Relaxed structures from a DFT study of W on Al's site in ScAl7N8 (Cm)

They can include metastable forms and reference structures, such as a clean host or a free molecule. Learned potentials proposed many of the starting structures, and made any amorphous part.

A periodic cell (Al55N64Sc8W, atomic moments summing to 2.4 μB), relaxed in r2SCAN:
128
Lattice="-10.0372 -6.3218 -0.0035 10.0372 -6.3218 0.0035 0.0141 -6.3218 10.9645" pbc="T T T"
N -2.942 -9.495 0.002
Al 0.012 -9.479 0.021
N 1.955 -9.471 0.007
N -3.015 -6.337 0.015
Al 5.047 -6.344 0.031
N 6.997 -6.323 0.018
N -2.922 -3.153 0.001
Al 0.022 -3.157 0.027
N 1.98 -3.16 0.017
Sc 5.024 -3.182 0.009
Al -2.452 -11.067 0.94
Al 2.564 -7.89 0.939
Al 7.585 -7.905 0.94
Al 2.552 -4.762 0.945
Al -2.469 -4.729 0.939
N -0.558 -10.998 0.977
Al 2.502 -11.006 0.994
N -0.591 -7.999 0.991
Al -7.478 -7.926 0.969
Al -2.474 -7.924 0.952
N 4.441 -7.836 0.977
N 4.434 -4.852 0.989
N -0.58 -4.645 0.992
N -0.554 -1.642 0.976
N -5.605 -7.876 1.063
N -5.692 -4.707 1.169
Al -10.009 -7.91 2.748
Al 0.037 -7.922 2.745
Al 5.05 -7.894 2.737
Al 5.053 -4.765 2.749
Al 0.039 -4.721 2.748
N -3.072 -11.079 2.75
Al 5.073 -11.064 2.843
Al 0.011 -11.05 2.762
N 1.907 -11.047 2.788
N -8.101 -7.909 2.761
Al -4.964 -7.893 2.798
N -3.068 -7.885 2.768
N 1.947 -7.92 2.755
N 6.964 -7.891 2.751
N -3.068 -4.756 2.763
N 1.947 -4.723 2.757
N -0.63 -9.48 3.541
N 4.401 -6.328 3.544
N -0.619 -3.156 3.538
Al -2.507 -9.485 3.639
Al 7.538 -9.477 3.64
N -5.641 -6.328 3.574
Al 2.518 -6.323 3.637
Al -2.443 -12.648 3.655
N -0.528 -12.646 3.671
Al 2.51 -12.639 3.655
Al -7.45 -9.481 3.659
N -5.532 -9.492 3.673
Al 2.579 -9.48 3.672
N 4.496 -9.47 3.697
Al -2.427 -6.32 3.666
N -0.512 -6.321 3.659
N -2.955 -12.643 5.476
Al 0.039 -12.639 5.514
N 1.989 -12.639 5.505
Sc 5.023 -12.637 5.504
N -7.972 -9.472 5.475
Al -4.973 -9.474 5.509
N -3.018 -9.477 5.495
Sc -0.012 -9.48 5.479
N 2.056 -9.485 5.486
Al 5.065 -9.485 5.514
N 7.018 -9.482 5.498
Sc 10.032 -9.479 5.482
N -2.944 -6.315 5.486
Al 0.044 -6.318 5.508
N 1.998 -6.316 5.496
Sc 5.008 -6.316 5.488
Al -2.458 -14.205 6.421
Al 2.555 -14.233 6.43
Al -2.461 -11.077 6.42
Al 7.579 -11.073 6.434
Al -7.472 -11.034 6.415
Al 2.553 -11.045 6.434
N 4.43 -8.013 6.44
Al -2.46 -7.883 6.427
Al 2.552 -7.921 6.417
N -0.579 -14.127 6.468
N -0.577 -11.153 6.471
N 4.438 -10.963 6.483
N -5.594 -10.946 6.451
N -5.597 -7.986 6.464
N -0.579 -7.8 6.47
N -0.579 -4.834 6.467
N -3.071 -14.242 8.231
Al 0.031 -14.198 8.228
N 1.935 -14.2 8.236
Al -10.012 -11.072 8.221
N -8.112 -11.061 8.22
Al 0.035 -11.08 8.233
N 1.943 -11.073 8.243
N 6.968 -11.053 8.246
Al -4.971 -11.007 8.219
N -3.062 -11.035 8.226
Al 5.056 -11.044 8.24
Al 5.067 -7.964 8.171
Al -4.983 -7.901 8.224
N -3.069 -7.909 8.238
Al 0.025 -7.889 8.226
N 1.926 -7.899 8.227
N -5.584 -12.664 8.895
Al -7.465 -12.64 9.045
N -0.628 -12.64 9.025
N 4.399 -9.478 9.036
N -5.664 -9.446 8.988
N -0.601 -6.319 9.05
Al -2.431 -15.803 9.137
N -0.52 -15.799 9.139
Al 2.505 -15.794 9.117
Al -2.516 -12.634 9.116
Al 2.584 -12.641 9.14
N 4.5 -12.634 9.146
Al 7.543 -12.644 9.139
Al -2.424 -9.479 9.138
N -0.511 -9.481 9.145
Al 2.513 -9.481 9.125
Sc -9.925 -12.644 10.949
N -7.775 -12.626 10.945
W -5.169 -12.519 10.908
Sc -4.989 -9.541 10.916
Sc 0 -12.646 10.961
N 2.073 -12.645 10.964

A periodic cell (Al55N64Sc8W, charge +2, atomic moments summing to 0.9 μB), relaxed in r2SCAN:
128
Lattice="-10.0372 -6.3218 -0.0035 10.0372 -6.3218 0.0035 0.0141 -6.3218 10.9645" pbc="T T T"
N -2.947 -9.49 -0.002
Al 0.033 -9.472 0.019
N 1.994 -9.472 0.015
Sc 5.032 -9.446 0.007
N -3.118 -6.322 0.004
Al 5.073 -6.322 0.027
N 7.022 -6.322 0.016
N -2.947 -3.154 -0.002
Al 0.032 -3.171 0.019
N 1.994 -3.172 0.015
Sc 5.032 -3.198 0.008
Al -2.439 -11.062 0.944
Al 7.598 -7.903 0.948
N -0.546 -10.979 0.976
Al 2.486 -11.032 0.971
N -0.585 -7.983 0.98
Al -7.553 -7.934 0.967
Al -2.451 -7.948 0.956
Al 2.567 -7.877 0.952
N 4.452 -7.805 0.992
Al 2.567 -4.767 0.952
N 4.452 -4.838 0.992
Al -2.452 -4.695 0.956
N -0.585 -4.66 0.979
N -0.546 -1.664 0.976
N -5.632 -7.822 1.055
N -5.631 -4.821 1.056
Al -4.964 -11.089 2.75
N -3.058 -11.078 2.749
Al 0.042 -7.917 2.747
Al 0.042 -4.726 2.747
Al 5.088 -11.067 2.835
Al 0.031 -11.046 2.757
N 1.943 -11.05 2.766
Al -10.007 -7.919 2.754
N -8.094 -7.916 2.763
Al -4.95 -7.898 2.831
N -3.067 -7.888 2.752
N 1.95 -7.916 2.752
Al 5.073 -7.877 2.754
N 6.979 -7.888 2.753
N -3.067 -4.756 2.752
N 1.95 -4.728 2.752
N -0.615 -9.479 3.537
N -5.632 -6.322 3.548
N 4.404 -6.322 3.541
N -0.615 -3.164 3.536
Al -2.49 -9.49 3.642
Al 7.547 -9.476 3.645
Al 2.518 -6.322 3.639
Al -2.424 -12.644 3.658
N -0.509 -12.643 3.664
Al 2.513 -12.644 3.654
Al -7.453 -9.491 3.661
N -5.531 -9.492 3.663
Al 2.584 -9.475 3.664
N 4.506 -9.474 3.666
Al -2.416 -6.322 3.664
N -0.508 -6.322 3.659
N -2.942 -12.643 5.478
Al 0.055 -12.643 5.513
N 2.009 -12.643 5.502
Sc 5.019 -12.643 5.506
N -7.961 -9.478 5.476
Al -4.965 -9.479 5.506
N -3.016 -9.482 5.492
Sc 0.004 -9.483 5.477
N 2.076 -9.487 5.479
Al 5.072 -9.486 5.51
N 7.021 -9.483 5.496
N -2.947 -6.322 5.477
Al 0.05 -6.321 5.508
N 2.004 -6.322 5.496
Sc 5.025 -6.322 5.473
Sc 0.005 -3.16 5.477
Al -2.442 -14.21 6.41
Al 2.566 -14.24 6.43
Al -2.442 -11.077 6.41
Al 7.588 -11.08 6.426
Al -7.479 -11.043 6.407
Al 2.566 -11.047 6.43
Al -2.449 -7.885 6.422
Al 2.559 -7.922 6.41
N -0.564 -14.129 6.472
N -0.564 -11.158 6.472
N -5.594 -10.964 6.451
N 4.453 -10.962 6.482
N -5.584 -8.003 6.478
N 4.443 -8.001 6.455
N -0.568 -7.807 6.468
N -0.568 -4.836 6.467
N -3.064 -14.242 8.23
Al 0.05 -14.204 8.228
N 1.958 -14.206 8.243
Al -10 -11.073 8.218
N -8.083 -11.066 8.227
Al 0.05 -11.083 8.228
N 1.957 -11.081 8.243
Al 5.078 -11.056 8.234
N 6.984 -11.05 8.243
Al -4.949 -10.972 8.168
N -3.065 -11.045 8.23
Al 5.088 -7.993 8.171
Al -4.96 -7.909 8.23
N -3.054 -7.916 8.239
Al 0.037 -7.893 8.221
N 1.954 -7.901 8.23
N -5.538 -12.644 9.043
N -0.62 -12.644 9.039
N -5.622 -9.479 9.045
N 4.415 -9.486 9.049
N -0.586 -6.322 9.038
Al -2.412 -15.81 9.133
N -0.502 -15.8 9.143
Al 2.521 -15.794 9.12
Al -7.506 -12.644 9.066
Al -2.482 -12.644 9.07
Al 2.609 -12.644 9.137
Al 7.558 -12.644 9.128
Al -2.413 -9.477 9.133
N -0.502 -9.487 9.143
Al 2.521 -9.494 9.12
N 4.524 -12.644 9.15
Sc -9.971 -12.643 10.949
N -7.816 -12.644 10.945
W -5.129 -12.644 10.937
Sc 0.05 -12.644 10.958
N 2.107 -12.644 10.963

A periodic cell (Al27N32Sc4W, charge +1, atomic moments summing to 1.8 μB), relaxed in r2SCAN:
64
Lattice="-5.0116 6.3218 5.4805 5.0116 6.3218 -5.4805 -5.0257 6.3218 -5.484" pbc="T T T"
Al 0.014 11.034 -8.193
N -0.636 9.463 -7.412
Al -2.516 9.453 -7.319
Al -2.442 12.618 -7.294
N -0.536 12.618 -7.295
Al -2.518 15.788 -7.319
Al -4.995 9.441 -5.462
Sc -0.024 9.439 -5.463
N 2.051 9.444 -5.475
N -3.041 9.452 -5.463
N -2.959 12.62 -5.475
Al -4.993 15.8 -5.459
N -3.036 15.789 -5.461
Sc -5.032 12.618 -5.442
N -5.591 7.943 -4.493
Al -2.516 7.881 -4.499
Al 2.569 7.913 -4.518
N -5.625 10.914 -4.517
Al -2.466 11.05 -4.549
N -0.587 11.128 -4.496
Al -2.467 14.188 -4.547
N -5.623 14.323 -4.518
N -5.592 17.296 -4.491
N -0.648 7.804 -4.368
Al -4.975 10.954 -2.797
Al -4.974 14.288 -2.796
N -3.094 4.708 -2.699
Al 0.045 4.737 -2.653
N 1.946 4.731 -2.715
Al -5.001 7.88 -2.713
N -3.1 7.889 -2.699
Al 0.043 7.862 -2.65
N 1.945 7.864 -2.713
N -3.077 11.017 -2.733
Al 0.024 11.047 -2.739
N -3.077 14.218 -2.731
N -5.565 12.618 -1.984
N -0.621 6.298 -1.884
N -5.647 9.455 -1.932
Al -7.506 12.62 -1.888
Al -2.477 12.617 -1.896
N -0.612 12.62 -1.933
Al -2.442 3.137 -1.815
N -0.526 3.125 -1.814
Al -2.509 6.299 -1.818
Al -2.442 9.456 -1.814
N -0.526 9.471 -1.808
W -5.024 12.63 -0.075
Al -4.983 6.295 0.027
N -3.035 6.298 0.028
Sc -5.036 9.474 0.019
N -2.964 9.472 0.005
Sc -9.975 12.617 -0.015
N -7.87 12.621 -0.022
N -3 12.619 -0.008
Al -2.481 4.696 0.935
Al -2.479 7.899 0.936
N -5.6 7.787 0.983
Al -7.523 11.04 0.981
Al -2.445 11.003 0.961
N -5.65 11.122 1.102
Al -4.987 7.868 2.739
N -3.083 7.874 2.749
N -3.083 4.723 2.75

A periodic cell (Al27N32Sc4W, charge -3, atomic moments summing to 1.7 μB), relaxed in r2SCAN:
64
Lattice="-5.0116 6.3218 5.4805 5.0116 6.3218 -5.4805 -5.0257 6.3218 -5.484" pbc="T T T"
Al 0.026 11.048 -8.161
N -0.668 9.513 -7.429
Al -2.522 9.455 -7.309
Al -2.453 12.63 -7.282
N -0.549 12.627 -7.278
Al -2.522 15.802 -7.311
Sc -0.016 9.215 -5.498
N -3.033 9.45 -5.458
N 2.076 9.447 -5.45
N -2.921 12.629 -5.451
N -3.032 15.808 -5.459
N -3.157 6.307 -5.442
N 2.41 6.308 -5.419
Al -4.973 9.434 -5.437
Al -4.973 15.824 -5.437
Sc -5.002 12.629 -5.313
Al -2.404 11.03 -4.554
N -0.538 11.077 -4.552
Al -2.404 14.228 -4.554
Al -2.535 7.825 -4.495
Al 2.582 7.903 -4.499
N -5.615 10.883 -4.504
N -5.615 14.374 -4.505
N -5.563 8.008 -4.424
N -5.563 17.249 -4.424
N -0.714 7.778 -4.264
N -3.036 10.994 -2.769
Al 0.006 11.051 -2.771
N -3.037 14.262 -2.769
N 1.927 4.745 -2.686
Al -4.988 7.885 -2.68
N 1.924 7.868 -2.686
Al -4.953 10.951 -2.742
Al -4.954 14.307 -2.743
N -3.097 4.727 -2.64
Al 0.018 4.761 -2.629
N -3.1 7.886 -2.639
Al 0.015 7.853 -2.627
N -5.684 12.629 -2.334
N -5.679 9.422 -1.951
N -0.648 12.629 -2.043
Al -2.434 3.143 -1.789
N -0.524 3.121 -1.776
Al -2.485 6.307 -1.77
N -0.6 6.306 -1.758
Al -2.435 9.469 -1.788
N -0.525 9.494 -1.774
Al -7.534 12.628 -1.799
Al -2.571 12.628 -1.818
W -5.237 12.636 -0.422
Al -4.977 6.308 0.043
N -2.936 9.487 0.032
Sc -5.029 9.722 -0.021
Sc -0.24 12.629 -0.013
N -3.027 6.306 0.07
N -5.55 7.859 0.928
Al -2.471 4.688 0.969
Al -2.472 7.924 0.97
Al -2.43 11.033 0.98
Al -7.547 11.11 0.984
N -5.724 11.162 1.215
Al -5.005 7.884 2.709
N -3.116 4.717 2.762
N -3.115 7.897 2.763

A periodic cell (Al55N64Sc8W, charge -2, atomic moments summing to 2.2 μB), relaxed in r2SCAN:
128
Lattice="-10.0372 -6.3218 -0.0035 10.0372 -6.3218 0.0035 0.0141 -6.3218 10.9645" pbc="T T T"
N -2.914 -9.493 0
Al 0.027 -9.498 0.027
N 1.966 -9.501 0.008
N 2.032 -6.322 0.003
Al 5.029 -6.322 0.034
N 6.993 -6.322 0.012
N -2.914 -3.15 0
Al 0.027 -3.146 0.028
N 1.965 -3.143 0.009
N -2.78 -6.322 0.061
Al -2.484 -11.054 0.933
Al 2.57 -7.903 0.923
Al 7.553 -7.912 0.937
Al 2.57 -4.741 0.923
Al 2.541 -11.082 0.973
N -0.588 -10.99 0.989
N -0.548 -8.025 1.007
Al -7.497 -7.884 0.97
Al -2.436 -7.941 0.955
N 4.447 -7.849 0.958
N 4.448 -4.795 0.958
Al -2.436 -4.702 0.955
N -0.548 -4.619 1.007
N -0.588 -1.652 0.989
N -5.685 -7.817 1.143
N -5.683 -4.826 1.144
N -3.083 -11.074 2.748
Al 0.059 -7.93 2.749
Al 5.037 -7.9 2.722
Al 0.058 -4.714 2.75
Al 5.037 -4.744 2.722
Al 0.008 -11.052 2.755
N 1.899 -11.056 2.782
N -8.138 -7.909 2.779
Al -4.991 -7.874 2.796
N -3.073 -7.889 2.765
N 1.962 -7.923 2.757
N 6.954 -7.891 2.753
Al -4.99 -4.768 2.797
N -3.072 -4.755 2.765
N 1.962 -4.721 2.757
Al 0.008 -1.592 2.756
N -0.632 -9.482 3.547
N 4.412 -6.322 3.542
N -0.632 -3.162 3.547
Al -2.516 -9.482 3.635
Al 7.522 -9.484 3.639
N -5.646 -6.321 3.618
Al -2.424 -6.322 3.648
Al 2.534 -6.322 3.634
Al -2.466 -12.643 3.651
N -0.552 -12.644 3.666
Al 2.509 -12.644 3.654
Al -7.446 -9.472 3.655
N -5.535 -9.487 3.685
Al 2.591 -9.494 3.659
N 4.502 -9.478 3.689
N -0.5 -6.322 3.657
N -2.96 -12.644 5.472
Al 0.033 -12.644 5.501
N 1.975 -12.644 5.505
Sc 5.039 -12.644 5.517
N -7.971 -9.477 5.476
Al -4.981 -9.477 5.51
N -3.023 -9.474 5.487
Sc 0.001 -9.481 5.474
N 2.066 -9.489 5.48
Al 5.057 -9.489 5.514
N 7.014 -9.492 5.49
N -2.928 -6.322 5.474
Al 0.05 -6.322 5.507
N 2.009 -6.322 5.499
Sc 4.997 -6.322 5.509
Sc 0.001 -3.163 5.474
Al -2.464 -14.212 6.407
Al 2.553 -14.235 6.431
N -0.579 -14.134 6.45
N -0.579 -11.154 6.449
Al -2.464 -11.075 6.407
Al 2.553 -11.053 6.431
Al 7.573 -11.077 6.426
Al -7.459 -11.034 6.427
Al -2.464 -7.889 6.423
Al 2.578 -7.931 6.431
N 4.434 -10.975 6.473
N -5.585 -10.938 6.457
N -5.603 -7.991 6.469
N 4.452 -8.028 6.461
N -0.587 -7.805 6.458
N -0.587 -4.839 6.458
N -3.045 -14.26 8.195
Al 0.023 -14.201 8.219
N 1.925 -14.205 8.233
N -8.144 -11.056 8.209
Al 0.022 -11.087 8.219
N 1.924 -11.084 8.233
Al 5.038 -11.056 8.24
N 6.958 -11.053 8.236
N -3.045 -11.027 8.195
Al -4.998 -7.911 8.237
N -3.078 -7.913 8.233
Al 0.01 -7.895 8.218
N 1.893 -7.911 8.213
Al 0.01 -4.749 8.217
Al -4.974 -11.013 8.262
Al 5.063 -7.955 8.266
N -5.702 -12.645 8.802
N -0.627 -12.644 8.996
N 4.352 -9.529 8.991
N -5.685 -9.438 8.987
N -0.629 -6.322 9.022
Al -2.433 -15.797 9.138
N -0.52 -15.804 9.138
Al 2.498 -15.802 9.116
Al -7.532 -12.644 9.061
Al -2.537 -12.644 9.118
Al 2.567 -12.644 9.148
N 4.489 -12.644 9.143
Al 7.521 -12.644 9.129
Al -2.433 -9.491 9.139
N -0.52 -9.484 9.138
Al 2.497 -9.487 9.117
W -4.889 -12.643 10.679
Sc -4.995 -15.625 10.915
N -7.936 -12.644 10.925
Sc -4.994 -9.662 10.915
Sc -0.067 -12.644 10.957
Sc 0.021 -6.322 10.954

A periodic cell (Al27N32Sc4W, charge -2, atomic moments summing to 2.2 μB), relaxed in r2SCAN:
64
Lattice="-5.0116 6.3218 5.4805 5.0116 6.3218 -5.4805 -5.0257 6.3218 -5.484" pbc="T T T"
Al -0.008 11.051 -8.172
N -0.704 9.516 -7.427
Al -2.56 9.473 -7.316
Al -2.478 12.637 -7.297
N -0.57 12.637 -7.288
Al -2.56 15.8 -7.316
Sc -0.007 9.272 -5.507
N -3.071 9.457 -5.466
N 2.084 9.475 -5.464
N -2.953 12.636 -5.47
N -3.073 15.815 -5.467
N 2.253 6.316 -5.423
Al -5.007 9.467 -5.435
Sc -5.028 12.636 -5.369
Al -5.008 15.805 -5.433
Al -2.443 11.04 -4.566
N -0.575 11.095 -4.551
Al -2.443 14.233 -4.566
Al -2.541 7.859 -4.496
Al 2.572 7.933 -4.509
N -5.583 7.992 -4.456
N -5.618 10.926 -4.472
N -5.618 14.346 -4.469
N -5.582 17.283 -4.457
N -0.717 7.786 -4.326
N -3.061 11.015 -2.769
Al -0.021 11.046 -2.78
N -3.058 14.257 -2.77
N -3.127 4.732 -2.664
Al -0.013 4.768 -2.663
N 1.899 4.753 -2.71
Al -5.02 7.9 -2.692
N -3.127 7.897 -2.663
Al -0.013 7.862 -2.662
N 1.9 7.877 -2.709
Al -4.996 11.001 -2.678
Al -4.995 14.27 -2.672
N -5.745 12.631 -2.11
N -0.635 12.636 -2.008
N -5.713 9.437 -1.944
Al -7.596 12.635 -1.87
Al -2.536 12.637 -1.864
N -0.543 3.139 -1.787
Al -2.451 3.151 -1.809
Al -2.522 6.314 -1.788
N -0.636 6.315 -1.811
Al -2.451 9.477 -1.809
N -0.544 9.488 -1.787
W -4.865 12.639 -0.263
Al -5.002 6.314 0.038
N -2.927 9.479 0.018
Sc -5.018 9.677 -0.023
N -8.04 12.636 -0.018
Sc -0.123 12.637 -0.025
N -3.042 6.315 0.056
N -5.585 7.856 0.929
Al -2.476 4.707 0.959
Al -2.475 7.923 0.96
Al -2.439 11.021 0.972
Al -7.553 11.089 0.985
N -5.731 11.162 1.154
N -3.141 4.722 2.745
Al -5.032 7.903 2.701
N -3.14 7.906 2.746

A periodic cell (Al55N64Sc8W, charge -2, atomic moments summing to 2.2 μB), relaxed in r2SCAN:
128
Lattice="-10.0372 -6.3218 -0.0035 10.0372 -6.3218 0.0035 0.0141 -6.3218 10.9645" pbc="T T T"
N -2.922 -9.498 -0.002
Al 0.017 -9.498 0.026
N 1.952 -9.501 0.009
N 2.009 -6.322 0.002
Al 5.018 -6.322 0.034
N 6.986 -6.322 0.01
Al 0.017 -3.145 0.026
N 1.952 -3.144 0.009
N -2.743 -6.322 0.057
Al -2.495 -11.054 0.935
Al 2.552 -7.9 0.924
Al 7.542 -7.911 0.939
Al 2.552 -4.743 0.924
Al 2.515 -11.089 0.972
N -0.602 -10.986 0.993
N -0.554 -8.031 1.01
Al -7.522 -7.877 0.968
Al -2.441 -7.948 0.952
N 4.434 -7.849 0.959
N 4.434 -4.795 0.958
Al -2.441 -4.695 0.952
N -0.555 -4.612 1.01
N -0.602 -1.657 0.993
N -5.709 -7.805 1.133
N -5.708 -4.838 1.134
Al 5.026 -7.899 2.721
Al 5.026 -4.745 2.721
N -3.095 -11.074 2.75
N 1.888 -11.056 2.787
Al -0.004 -11.05 2.756
N -8.15 -7.91 2.783
Al -5.008 -7.873 2.79
N -3.089 -7.888 2.759
Al 0.046 -7.928 2.75
N 1.949 -7.923 2.76
N 6.943 -7.893 2.754
Al -5.007 -4.771 2.791
N -3.088 -4.756 2.759
Al 0.046 -4.716 2.75
N 1.949 -4.721 2.76
Al -0.004 -1.593 2.756
N -0.647 -9.48 3.547
N 4.399 -6.322 3.54
N -0.646 -3.164 3.547
Al -2.475 -12.644 3.649
Al -2.53 -9.479 3.635
Al 7.508 -9.487 3.639
N -5.657 -6.322 3.62
Al -2.438 -6.322 3.646
Al 2.52 -6.322 3.635
N -0.561 -12.643 3.664
Al 2.497 -12.644 3.656
Al -7.457 -9.473 3.655
N -5.546 -9.486 3.683
Al 2.58 -9.493 3.658
N 4.491 -9.48 3.687
N -0.514 -6.322 3.658
N -2.969 -12.644 5.469
Al 0.022 -12.644 5.499
N 1.966 -12.644 5.507
Sc 5.026 -12.644 5.519
N -7.977 -9.48 5.477
Al -4.993 -9.478 5.513
N -3.038 -9.473 5.486
Sc -0.006 -9.479 5.472
N 2.06 -9.486 5.481
Al 5.044 -9.487 5.516
N 6.999 -9.492 5.489
N -2.942 -6.322 5.473
Al 0.035 -6.322 5.508
N 1.994 -6.322 5.499
Sc 4.991 -6.322 5.504
Sc -0.006 -3.165 5.472
Al -2.471 -14.214 6.401
Al 2.544 -14.236 6.431
N -0.587 -14.136 6.445
N -0.586 -11.152 6.444
Al -2.471 -11.074 6.401
Al 2.544 -11.051 6.431
Al 7.561 -11.077 6.425
Al -7.471 -11.038 6.429
Al -2.476 -7.889 6.422
Al 2.566 -7.927 6.433
N 4.424 -10.973 6.476
N -5.596 -10.945 6.463
N -5.613 -7.992 6.472
N 4.442 -8.021 6.466
N -0.598 -7.807 6.459
N -0.598 -4.837 6.458
N -3.051 -14.259 8.189
Al 0.015 -14.204 8.214
N 1.917 -14.207 8.232
N -8.151 -11.058 8.212
Al 0.015 -11.084 8.213
N 1.916 -11.081 8.231
Al 5.027 -11.05 8.245
N 6.945 -11.052 8.235
N -3.051 -11.029 8.189
Al -5.011 -7.915 8.241
N -3.092 -7.914 8.231
Al 0 -7.893 8.219
N 1.886 -7.909 8.215
Al 0 -4.751 8.219
Al -4.979 -11.019 8.268
Al 5.058 -7.948 8.27
N -5.707 -12.645 8.843
N -0.627 -12.644 8.984
N 4.344 -9.518 9
N -5.693 -9.447 8.996
N -0.645 -6.322 9.015
Al -2.444 -15.798 9.137
N -0.531 -15.803 9.136
Al 2.487 -15.803 9.119
Al -7.546 -12.644 9.077
Al -2.535 -12.644 9.109
Al 2.549 -12.644 9.148
N 4.474 -12.644 9.144
Al 7.506 -12.644 9.123
Al -2.444 -9.49 9.136
N -0.531 -9.484 9.136
Al 2.487 -9.485 9.119
W -4.848 -12.642 10.7
Sc -5.003 -15.623 10.924
N -7.981 -12.644 10.93
Sc -5.003 -9.664 10.924
Sc -0.104 -12.643 10.958
Sc 10.023 -12.643 10.956
N -2.907 -9.467 10.962

A periodic cell (Al27N32Sc4W, charge -2, atomic moments summing to 2.4 μB), relaxed in r2SCAN:
64
Lattice="-5.0116 6.3218 5.4805 5.0116 6.3218 -5.4805 -5.0257 6.3218 -5.484" pbc="T T T"
Al 0.032 11.048 -8.199
N -0.652 9.503 -7.459
Al -2.513 9.461 -7.342
Al -2.44 12.627 -7.312
N -0.535 12.628 -7.312
Al -2.515 15.795 -7.342
Sc -0.01 9.292 -5.52
Al -4.961 9.442 -5.477
N -3.016 9.454 -5.485
N 2.078 9.454 -5.485
N -2.918 12.632 -5.482
Al -4.966 15.823 -5.476
N -3.023 15.809 -5.49
N 2.298 6.317 -5.448
Sc -4.999 12.635 -5.384
Al -2.412 11.041 -4.573
N -0.542 11.093 -4.565
Al -2.408 14.227 -4.58
Al -2.506 7.836 -4.525
Al 2.598 7.919 -4.523
N -5.555 8.002 -4.47
N -5.606 10.899 -4.547
N -5.607 14.368 -4.544
N -5.563 17.265 -4.471
N -0.665 7.778 -4.332
Al -4.969 10.946 -2.794
N -3.05 11.012 -2.778
Al 0.023 11.055 -2.79
Al -4.956 14.299 -2.791
N -3.04 14.26 -2.79
N -3.087 4.729 -2.688
N 1.938 4.745 -2.72
Al 0.028 4.757 -2.677
Al -4.974 7.884 -2.719
N -3.081 7.893 -2.688
Al 0.029 7.855 -2.665
N 1.939 7.866 -2.72
N -5.647 12.628 -2.289
N -5.668 9.422 -1.981
N -0.63 12.631 -2.048
Al -2.525 12.641 -1.87
Al -2.426 3.148 -1.827
N -0.514 3.124 -1.814
Al -2.482 6.31 -1.809
N -0.598 6.304 -1.822
Al -2.431 9.473 -1.821
N -0.52 9.492 -1.816
Al -7.509 12.617 -1.84
W -5.046 12.631 -0.37
Al -4.968 6.307 0.01
N -3.02 6.308 0.031
N -2.934 9.487 -0.001
Sc -5.024 9.652 -0.039
N -8.109 12.637 -0.005
Sc -0.163 12.635 -0.04
Al -2.463 4.698 0.934
N -5.551 7.84 0.916
Al -2.463 7.92 0.934
Al -2.423 11.028 0.954
Al -7.52 11.106 0.95
N -5.69 11.153 1.145
N -3.097 4.716 2.734
Al -4.983 7.883 2.689
N -3.088 7.887 2.738

A periodic cell (Al27N32Sc4W, charge +3), relaxed in HSE06:
64
Lattice="-5.0116 6.3218 5.4805 5.0116 6.3218 -5.4805 -5.0257 6.3218 -5.484" pbc="T T T"
Al 0.017 11.064 -8.212
N -0.63 9.494 -7.406
Al -2.519 9.471 -7.32
Al -2.437 12.642 -7.299
N -0.527 12.642 -7.297
N -2.857 6.32 -5.483
W -0.028 6.318 -5.475
N 1.852 6.32 -5.461
Al -4.997 9.478 -5.466
N -3.031 9.478 -5.465
Sc -0.007 9.547 -5.494
N 2.044 9.481 -5.483
N -2.98 12.642 -5.491
Al -4.998 15.806 -5.466
N -3.031 15.806 -5.465
Al -2.476 11.088 -4.553
Al -2.476 14.196 -4.553
N -0.575 7.787 -4.493
Al -2.556 7.919 -4.522
N -5.596 7.965 -4.512
Al 2.581 7.995 -4.492
N -5.611 10.964 -4.507
N -0.593 11.159 -4.488
N -5.611 14.32 -4.507
N -5.597 17.319 -4.512
Al -4.966 10.958 -2.789
Al -4.966 14.326 -2.79
N -3.079 4.724 -2.728
N 1.942 4.748 -2.725
Al -4.995 7.898 -2.731
N -3.078 7.917 -2.728
N 1.942 7.892 -2.725
N -3.084 11.047 -2.731
Al 0.022 11.082 -2.732
N -3.084 14.237 -2.731
Al 0.06 4.745 -2.643
Al 0.06 7.895 -2.644
N -0.624 6.32 -1.953
N -5.641 9.468 -1.926
Al -7.53 12.642 -1.87
Al -2.489 12.642 -1.934
N -0.63 12.642 -1.901
Al -2.439 3.159 -1.826
N -0.525 3.155 -1.828
Al -2.518 6.32 -1.84
Al -7.53 9.491 -1.839
Al -2.44 9.481 -1.826
N -0.525 9.485 -1.828
N -5.548 12.642 -1.827
Al -4.98 6.32 0.03
N -3.028 6.32 0.01
Sc -0.017 6.32 0.002
Sc -5.019 9.415 -0.014
N -2.967 9.481 -0.003
Sc -9.971 12.642 -0.01
Al -2.469 4.737 0.938
Al -2.469 7.904 0.938
N -5.605 7.803 0.993
Al -7.568 11.044 0.959
Al -2.431 10.968 0.988
N -5.587 11.175 0.989
Al -4.99 7.88 2.748
N -3.075 4.755 2.755
N -3.075 7.886 2.755
